Relaxed surfaces of CoRh3Al10 (P63/mmc)

Miller indices refer to the conventional cell with roughly a = 7.8 Å, c = 7.7 Å. A slab's termination, or an adsorbate's site, needn't be the most stable one. Unless it was free, the lattice is the bulk crystal's, which may come from another functional.

A (0001) slab (80 Al, 8 Co and 24 Rh atoms), relaxed in r2SCAN:
112
Lattice="7.8024 0 0 0 13.5142 0 0 0 29.8778" pbc="T T F"
Al 0 0.015 7.258
Al 0 2.538 7.873
Al 1.877 5.59 7.924
Al 5.925 5.59 7.924
Al 3.901 9.064 7.932
Al 2.194 12.265 7.915
Al 5.609 12.265 7.915
Co 0 4.568 8.939
Al 0 7.221 9
Co 3.901 11.182 8.98
Rh 1.51 0.884 9.146
Rh 6.293 0.884 9.146
Al 2.345 3.181 9.068
Al 5.457 3.181 9.068
Al 1.564 9.886 9.062
Al 6.238 9.886 9.062
Rh 0 11.765 9.135
Al 3.901 0.467 9.16
Rh 3.901 5.021 9.215
Rh 2.384 7.62 9.223
Rh 5.418 7.62 9.223
Al 0 2.763 10.595
Al 1.535 5.401 10.634
Al 6.267 5.401 10.634
Al 2.383 12.131 10.624
Al 5.42 12.131 10.624
Al 3.901 9.457 10.653
Al 0 -0.001 11.035
Al 3.901 6.752 11.092
Al 2.295 1.332 11.536
Al 5.508 1.332 11.536
Al 3.901 4.099 11.537
Al 0 10.857 11.537
Al 1.596 8.081 11.551
Al 6.206 8.081 11.551
Rh 0 1.759 12.978
Co 3.901 2.258 12.988
Al 1.666 3.55 12.986
Al 6.137 3.55 12.986
Rh 2.382 5.882 13.038
Rh 5.421 5.882 13.038
Al 0 6.423 13.012
Rh 3.901 8.505 13.039
Co 0 9.006 12.996
Al 2.237 10.294 13.009
Al 5.565 10.294 13.009
Rh 1.518 12.633 12.98
Rh 6.284 12.633 12.98
Al 3.901 13.188 12.978
Al 2.314 1.338 14.454
Al 5.488 1.338 14.454
Al 3.901 4.089 14.473
Al 1.586 8.09 14.485
Al 6.216 8.09 14.485
Al 0 10.84 14.465
Al 0 0.005 14.91
Al 3.901 6.752 14.968
Al 0 2.668 15.404
Al 1.587 5.419 15.423
Al 6.215 5.419 15.423
Al 3.901 9.432 15.412
Al 2.315 12.182 15.393
Al 5.487 12.182 15.393
Rh 1.519 0.875 16.839
Rh 6.283 0.875 16.839
Rh 0 11.766 16.839
Al 3.901 0.334 16.865
Al 2.236 3.207 16.891
Al 5.567 3.207 16.891
Co 0 4.499 16.89
Rh 3.901 4.998 16.9
Al 0 7.083 16.9
Rh 2.383 7.638 16.898
Rh 5.419 7.638 16.898
Al 1.664 9.977 16.869
Al 6.138 9.977 16.869
Co 3.901 11.265 16.882
Al 0 2.658 18.341
Al 1.606 5.425 18.342
Al 6.196 5.425 18.342
Al 3.901 9.415 18.341
Al 2.305 12.191 18.327
Al 5.498 12.191 18.327
Al 0 0.005 18.786
Al 3.901 6.758 18.843
Al 2.366 1.356 19.244
Al 5.436 1.356 19.244
Al 0 10.814 19.224
Al 3.901 3.994 19.283
Al 1.518 8.14 19.253
Al 6.284 8.14 19.253
Rh 0 1.736 20.663
Rh 2.391 5.873 20.732
Rh 5.411 5.873 20.732
Al 0 6.29 20.718
Rh 3.901 8.506 20.743
Rh 1.517 12.651 20.655
Rh 6.286 12.651 20.655
Al 1.556 3.576 20.81
Al 6.247 3.576 20.81
Al 2.337 10.385 20.816
Al 5.466 10.385 20.816
Co 3.901 2.189 20.939
Co 0 9.089 20.898
Al 3.901 13.05 20.877
Al 0 11.207 21.946
Al 2.024 1.167 21.954
Al 5.778 1.167 21.954
Al 3.901 4.219 22.005
Al 1.708 8.007 21.963
Al 6.095 8.007 21.963
Al 3.901 6.742 22.62

A (0001) slab (40 Al, 4 Co and 12 Rh atoms), relaxed in r2SCAN with the first 24 atoms held:
56
Lattice="7.8024 0 0 -3.9012 6.7571 0 0 0 29.4068" pbc="T T F"
Al 2.309 1.333 11.525
Al 5.494 1.333 11.525
Al 3.901 4.091 11.525
Rh 0 1.751 12.997
Co 3.901 2.252 12.997
Al -1.657 3.548 12.997
Al 1.657 3.548 12.997
Rh -2.385 5.882 12.997
Rh 2.385 5.882 12.997
Al 0 6.418 12.997
Al 2.309 1.333 14.468
Al 5.494 1.333 14.468
Al 3.901 4.091 14.468
Al 0 0 14.939
Al 0 2.666 15.41
Al -1.593 5.424 15.41
Al 1.593 5.424 15.41
Al 3.901 0.339 16.881
Rh 1.516 0.875 16.881
Rh 6.286 0.875 16.881
Al 2.245 3.209 16.881
Al 5.558 3.209 16.881
Co 0 4.505 16.881
Rh 3.901 5.006 16.881
Al 0 0 7.178
Al 0 2.5 7.885
Al -1.736 5.507 7.885
Al 1.736 5.507 7.885
Co 0 4.505 8.995
Al 3.901 0.448 9.115
Al 2.338 3.155 9.115
Al 5.464 3.155 9.115
Rh 1.5 0.866 9.155
Rh 6.302 0.866 9.155
Rh 3.901 5.025 9.155
Al 0 2.73 10.631
Al -1.537 5.392 10.631
Al 1.537 5.392 10.631
Al 0 0 11.057
Al 0 2.667 18.358
Al -1.592 5.424 18.358
Al 1.592 5.424 18.358
Al 0 0 18.827
Al 2.371 1.369 19.289
Al 5.431 1.369 19.289
Al 3.901 4.019 19.289
Rh 0 1.75 20.684
Rh -2.386 5.882 20.684
Rh 2.386 5.882 20.684
Al -1.546 3.612 20.904
Al 1.546 3.612 20.904
Al 0 6.29 20.904
Co 3.901 2.252 20.983
Al 2.031 1.172 21.981
Al 5.772 1.172 21.981
Al 3.901 4.412 21.981

A (11-20) slab (60 Al, 6 Co and 18 Rh atoms), relaxed in r2SCAN:
84
Lattice="7.7689 0 0 0 13.5142 0 0 0 26.9121" pbc="T T F"
Rh 5.827 0.746 7.431
Rh 1.942 12.768 7.431
Al 0.41 1.362 7.978
Al 3.474 1.362 7.978
Al 4.295 12.152 7.978
Al 7.359 12.152 7.978
Al 5.827 3.063 8.112
Al 1.942 10.452 8.112
Al 0 6.757 9.415
Al 3.884 6.757 9.415
Co 1.942 2.226 9.519
Al 0.446 4.045 9.463
Al 3.439 4.045 9.463
Rh 5.827 4.991 9.548
Rh 1.942 8.523 9.548
Al 4.33 9.469 9.463
Al 7.323 9.469 9.463
Co 5.827 11.288 9.519
Al 5.827 0.283 9.691
Al 1.942 13.231 9.691
Rh 1.942 5.876 11.008
Rh 5.827 7.638 11.008
Al 0.455 1.368 11.177
Al 3.43 1.368 11.177
Al 5.827 3.217 11.235
Al 1.942 10.297 11.235
Al 4.339 12.146 11.177
Al 7.314 12.146 11.177
Al 1.942 3.576 11.774
Al 4.382 5.449 11.777
Al 7.271 5.449 11.777
Al 0.498 8.065 11.777
Al 3.386 8.065 11.777
Al 5.827 9.938 11.774
Rh 5.827 0.869 12.006
Rh 1.942 12.645 12.006
Al 0 0 13.456
Al 3.884 0 13.456
Rh 1.942 1.784 13.456
Al 4.363 2.703 13.456
Al 7.29 2.703 13.456
Co 5.827 4.568 13.456
Al 1.942 6.41 13.456
Al 5.827 7.104 13.456
Co 1.942 8.946 13.456
Al 0.479 10.812 13.456
Al 3.405 10.812 13.456
Rh 5.827 11.73 13.456
Rh 5.827 0.869 14.906
Rh 1.942 12.645 14.906
Al 1.942 3.576 15.138
Al 4.382 5.449 15.136
Al 7.271 5.449 15.136
Al 0.498 8.065 15.136
Al 3.386 8.065 15.136
Al 5.827 9.938 15.138
Al 0.455 1.368 15.735
Al 3.43 1.368 15.735
Al 5.827 3.217 15.677
Al 1.942 10.297 15.677
Al 4.339 12.146 15.735
Al 7.314 12.146 15.735
Rh 1.942 5.876 15.904
Rh 5.827 7.638 15.904
Al 5.827 0.283 17.221
Al 1.942 13.231 17.221
Co 1.942 2.226 17.393
Al 0.446 4.045 17.449
Al 3.439 4.045 17.449
Rh 5.827 4.991 17.364
Rh 1.942 8.523 17.364
Al 4.33 9.469 17.449
Al 7.323 9.469 17.449
Co 5.827 11.288 17.393
Al 0 6.757 17.497
Al 3.884 6.757 17.497
Al 5.827 3.063 18.8
Al 1.942 10.452 18.8
Al 0.41 1.362 18.935
Al 3.474 1.362 18.935
Al 4.295 12.152 18.935
Al 7.359 12.152 18.935
Rh 5.827 0.746 19.481
Rh 1.942 12.768 19.481

A (10-10) slab (40 Al, 4 Co and 12 Rh atoms), relaxed in r2SCAN:
56
Lattice="7.7689 0 0 0 7.8024 0 0 0 27.8542" pbc="T T F"
Al 3.989 0 7.228
Al 5.812 3.901 7.782
Rh 5.781 1.537 8.156
Rh 5.781 6.266 8.156
Al 3.398 2.357 8.402
Al 3.398 5.446 8.402
Al 0.43 2.335 8.462
Al 0.43 5.467 8.462
Rh 1.977 0 8.9
Co 1.935 3.901 9.373
Al 7.287 0 9.634
Al 4.336 0 9.856
Al 5.854 2.242 10.426
Al 5.854 5.56 10.426
Al 1.927 1.658 10.685
Al 1.927 6.144 10.685
Al 3.401 3.901 11.249
Al 0.485 3.901 11.259
Co 5.848 0 11.638
Rh 5.829 3.901 12.216
Al 4.358 1.582 12.589
Al 7.318 1.573 12.608
Al 4.358 6.221 12.589
Al 7.318 6.229 12.608
Rh 1.95 2.384 13.042
Rh 1.95 5.419 13.042
Al 1.945 0 13.577
Al 0.006 3.901 13.929
Al 3.89 3.901 13.925
Al 5.829 0 14.278
Rh 5.835 2.384 14.812
Rh 5.835 5.419 14.812
Al 3.433 1.573 15.247
Al 3.433 6.229 15.247
Al 0.474 1.582 15.265
Al 0.474 6.221 15.265
Rh 1.945 3.901 15.638
Co 1.963 0 16.216
Al 4.369 3.901 16.595
Al 7.286 3.901 16.605
Al 5.811 1.658 17.169
Al 5.811 6.144 17.169
Al 1.969 2.242 17.428
Al 1.969 5.56 17.428
Al 0.451 0 17.998
Al 3.403 0 18.22
Co 5.819 3.901 18.481
Rh 5.861 0 18.954
Al 4.315 2.335 19.392
Al 4.315 5.467 19.392
Al 7.283 2.357 19.453
Al 7.283 5.446 19.453
Rh 1.896 1.537 19.699
Rh 1.896 6.266 19.699
Al 1.927 3.901 20.073
Al 0.104 0 20.627

A (21-30) slab (100 Al, 10 Co and 30 Rh atoms), relaxed in r2SCAN with the first 74 atoms held:
140
Lattice="7.7689 0 0 0 20.6433 0 0 0 29.5704" pbc="T T F"
Al 0.471 4.755 11.458
Al 3.413 4.755 11.458
Al 4.355 13 11.493
Al 7.298 13 11.493
Co 1.942 2.949 11.806
Al 1.942 11.17 11.911
Rh 5.827 15.318 11.854
Al 5.827 1.071 12.167
Rh 1.942 13.599 12.185
Al 1.942 0.404 12.295
Rh 5.827 8.519 12.278
Rh 1.942 6.799 12.609
Al 5.827 10.948 12.552
Co 5.827 19.169 12.657
Al 0.471 9.118 12.969
Al 3.413 9.118 12.969
Al 4.355 17.363 13.004
Al 7.298 17.363 13.004
Rh 1.942 16.465 13.177
Al 5.827 4.201 13.252
Al 0.471 2.347 13.543
Al 3.413 2.347 13.543
Al 4.355 6.5 13.473
Al 7.298 6.5 13.473
Al 0 14.745 13.508
Al 3.884 14.745 13.508
Al 1.942 4.646 13.765
Rh 5.827 13.026 13.839
Al 0.471 12.128 14.012
Al 3.413 12.128 14.012
Al 4.355 20.373 14.047
Al 7.298 20.373 14.047
Rh 5.827 2.048 14.408
Co 1.942 10.322 14.36
Al 1.942 18.543 14.465
Rh 1.942 0.328 14.739
Al 5.827 8.443 14.721
Al 1.942 7.777 14.849
Rh 5.827 15.891 14.832
Al 5.827 18.32 15.106
Co 5.827 5.898 15.211
Rh 1.942 14.172 15.163
Al 0.471 16.49 15.523
Al 3.413 16.49 15.523
Al 4.355 4.092 15.558
Al 7.298 4.092 15.558
Rh 1.942 3.194 15.731
Al 5.827 11.574 15.806
Al 4.355 13.873 16.027
Al 7.298 13.873 16.027
Al 0 1.475 16.062
Al 3.884 1.475 16.062
Al 0.471 9.72 16.097
Al 3.413 9.72 16.097
Al 1.942 12.018 16.319
Rh 5.827 20.398 16.393
Al 4.355 7.102 16.601
Al 7.298 7.102 16.601
Al 0.471 19.5 16.566
Al 3.413 19.5 16.566
Co 1.942 17.694 16.914
Al 1.942 5.272 17.018
Rh 5.827 9.42 16.962
Rh 1.942 7.701 17.293
Al 5.827 15.816 17.275
Rh 5.827 2.621 17.386
Al 1.942 15.149 17.403
Rh 1.942 0.901 17.717
Al 5.827 5.05 17.66
Co 5.827 13.271 17.765
Al 0.471 3.22 18.077
Al 3.413 3.22 18.077
Al 4.355 11.465 18.112
Al 7.298 11.465 18.112
Rh 5.827 14.306 7.395
Rh 1.942 12.811 7.701
Al 5.827 16.681 7.68
Al 0.436 15.013 7.835
Al 3.449 15.013 7.835
Al 4.296 12.346 8.368
Al 7.357 12.346 8.368
Al 1.942 10.683 8.844
Rh 5.827 18.765 8.835
Al 0.431 17.964 8.852
Al 3.453 17.964 8.852
Co 1.942 16.21 9.208
Al 5.827 14.292 9.7
Al 1.942 13.74 9.814
Rh 5.827 1.213 9.873
Co 5.827 11.798 10.05
Rh 1.942 20.069 10.081
Al 5.827 3.574 10.222
Al 0.447 1.804 10.409
Al 3.438 1.804 10.409
Al 4.332 10.014 10.385
Al 7.322 10.014 10.385
Rh 1.942 9.105 10.657
Al 4.354 19.823 10.738
Al 7.299 19.823 10.738
Al 5.827 17.474 10.769
Al 0 7.372 10.885
Al 3.884 7.372 10.885
Al 0.468 15.646 10.992
Al 3.417 15.646 10.992
Al 1.942 17.939 11.201
Rh 5.827 5.681 11.335
Rh 1.942 10.56 18.242
Al 5.827 18.925 18.4
Al 4.346 0.564 18.581
Al 7.307 0.564 18.581
Al 0.469 17.1 18.629
Al 3.415 17.1 18.629
Al 0.005 8.851 18.684
Al 3.879 8.851 18.684
Al 1.942 19.379 18.849
Rh 5.827 7.11 18.922
Al 0.448 6.2 19.186
Al 3.436 6.2 19.186
Al 4.352 14.401 19.171
Al 7.301 14.401 19.171
Al 1.942 12.684 19.378
Co 1.942 4.413 19.526
Rh 5.827 16.765 19.616
Al 5.827 2.462 19.752
Rh 1.942 15.069 19.814
Al 1.942 1.912 19.871
Co 5.827 0.035 20.375
Al 5.827 5.5 20.716
Al 4.347 18.88 20.737
Al 7.306 18.88 20.737
Rh 1.942 17.94 20.804
Al 0.097 16.24 21.076
Al 3.787 16.24 21.076
Al 0.423 3.842 21.211
Al 3.462 3.842 21.211
Al 4.301 1.167 21.738
Al 7.352 1.167 21.738
Rh 5.827 3.374 21.867
Al 1.942 20.091 21.894
Rh 1.942 1.845 22.176
